Relaxed surfaces of GaS (P63/mmc)

Miller indices refer to the conventional cell with roughly a = 3.6 Å, c = 16.1 Å. A slab's termination, or an adsorbate's site, needn't be the most stable one. Unless it was free, the lattice is the bulk crystal's, which may come from another functional.

A (0001) slab (4 Ga and 4 S atoms), relaxed in r2SCAN:
8
Lattice="3.5943 0 0 -1.7972 3.1128 0 0 0 26.5813" pbc="T T F"
S 0 2.075 6.97
Ga 1.797 1.038 8.037
Ga 1.797 1.038 10.481
S 0 2.075 11.547
S 1.797 1.038 15.034
Ga 0 2.075 16.1
Ga 0 2.075 18.545
S 1.797 1.038 19.611
